Relaxed crystal structures

BaZnBiF (P4/nmm), relaxed in r2SCAN+rVV10:
{"group": "P4/nmm", "origin": 2, "cell": {"a": 4.509, "c": 9.664}, "sites": [["Ba", "2c", 0.25, 0.25, 0.3545], ["Zn", "2a", 0.75, 0.25, 0], ["Bi", "2c", 0.25, 0.25, 0.8257], ["F", "2b", 0.75, 0.25, 0.5]]}

K4ZnBi2 (C2221), relaxed in r2SCAN+rVV10:
{"group": "C222_1", "cell": {"a": 6.237, "b": 10.455, "c": 17.098}, "sites": [["K", "4a", 0.1148, 0, 0], ["K", "4b", 0, -0.0011, 0.25], ["K", "8c", 0.1035, 0.3352, 0.8954], ["Zn", "4b", 0, 0.3353, 0.25], ["Bi", "8c", 0.1127, 0.326, 0.107]]}

BiZnO3 (R3), relaxed in r2SCAN+rVV10:
{"group": "R3", "cell": {"a": 5.552, "c": 14.074}, "sites": [["Bi", "3a", 0, 0, 0], ["Bi", "3a", 0, 0, 0.2741], ["Zn", "3a", 0, 0, 0.4889], ["Zn", "3a", 0, 0, 0.7703], ["O", "9b", 0.0132, 0.3117, 0.8739], ["O", "9b", 0.0287, 0.617, 0.0443]]}

SrZnBiH (P4/nmm), relaxed in r2SCAN+rVV10:
{"group": "P4/nmm", "origin": 2, "cell": {"a": 4.396, "c": 9.088}, "sites": [["Sr", "2c", 0.25, 0.25, 0.3649], ["Zn", "2a", 0.75, 0.25, 0], ["Bi", "2c", 0.25, 0.25, 0.8083], ["H", "2b", 0.75, 0.25, 0.5]]}

CsBiZnTe3 (Cmcm), relaxed in r2SCAN+rVV10:
{"group": "Cmcm", "cell": {"a": 4.457, "b": 16.581, "c": 11.798}, "sites": [["Cs", "4c", 0, 0.2585, 0.25], ["Bi", "4a", 0, 0, 0], ["Zn", "4c", 0, 0.5453, 0.25], ["Te", "4c", 0, 0.9461, 0.25], ["Te", "8f", 0, 0.3734, 0.5564]]}

BiZn2O2(PO4) (Pnma), relaxed in r2SCAN+rVV10:
{"group": "Pnma", "cell": {"a": 11.81, "b": 5.268, "c": 7.784}, "sites": [["Bi", "4c", 0.1008, 0.25, 0.0132], ["Zn", "4c", 0.3989, 0.25, 0.1939], ["Zn", "4c", 0.4088, 0.25, 0.8], ["P", "4c", 0.1977, 0.25, 0.4744], ["O", "4c", 0.244, 0.25, 0.2898], ["O", "4c", 0.2932, 0.25, 0.6061], ["O", "8d", 0.0056, 0.5029, 0.828], ["O", "8d", 0.1247, 0.0064, 0.4944]]}

BaBiZnF7 (P21/c), relaxed in r2SCAN+rVV10:
{"group": "P2_1/c", "cell": {"a": 5.549, "b": 10.889, "c": 9.503, "beta": 92.62}, "sites": [["Ba", "4e", 0.2489, 0.1599, 0.0226], ["Bi", "4e", 0.268, 0.576, 0.1403], ["Zn", "4e", 0.213, 0.6459, 0.7889], ["F", "4e", 0.0066, 0.212, 0.2776], ["F", "4e", 0.0741, 0.5401, 0.6441], ["F", "4e", 0.0859, 0.1124, 0.5858], ["F", "4e", 0.3054, 0.7327, 0.973], ["F", "4e", 0.353, 0.004, 0.3904], ["F", "4e", 0.4094, 0.5165, 0.3508], ["F", "4e", 0.4871, 0.7526, 0.7247]]}

BiZn2VO6 (Pnma), relaxed in r2SCAN+rVV10:
{"group": "Pnma", "cell": {"a": 12.114, "b": 5.435, "c": 7.864}, "sites": [["Bi", "4c", 0.0961, 0.25, 0.0153], ["Zn", "4c", 0.4046, 0.25, 0.1881], ["Zn", "4c", 0.4169, 0.25, 0.8018], ["V", "4c", 0.1978, 0.25, 0.4755], ["O", "4c", 0.2523, 0.25, 0.2775], ["O", "4c", 0.2983, 0.25, 0.6243], ["O", "8d", 0.0079, 0.5042, 0.8298], ["O", "8d", 0.1169, -0.0102, 0.4926]]}

BiZn2O2(AsO4) (Pnma), relaxed in r2SCAN+rVV10:
{"group": "Pnma", "cell": {"a": 12.059, "b": 5.382, "c": 7.907}, "sites": [["Bi", "4c", 0.0969, 0.25, 0.0177], ["Zn", "4c", 0.3997, 0.25, 0.1953], ["Zn", "4c", 0.4156, 0.25, 0.7993], ["As", "4c", 0.198, 0.25, 0.4707], ["O", "4c", 0.2424, 0.25, 0.2684], ["O", "4c", 0.3071, 0.25, 0.601], ["O", "8d", 0.0076, 0.5046, 0.8282], ["O", "8d", 0.1195, -0.0089, 0.4937]]}
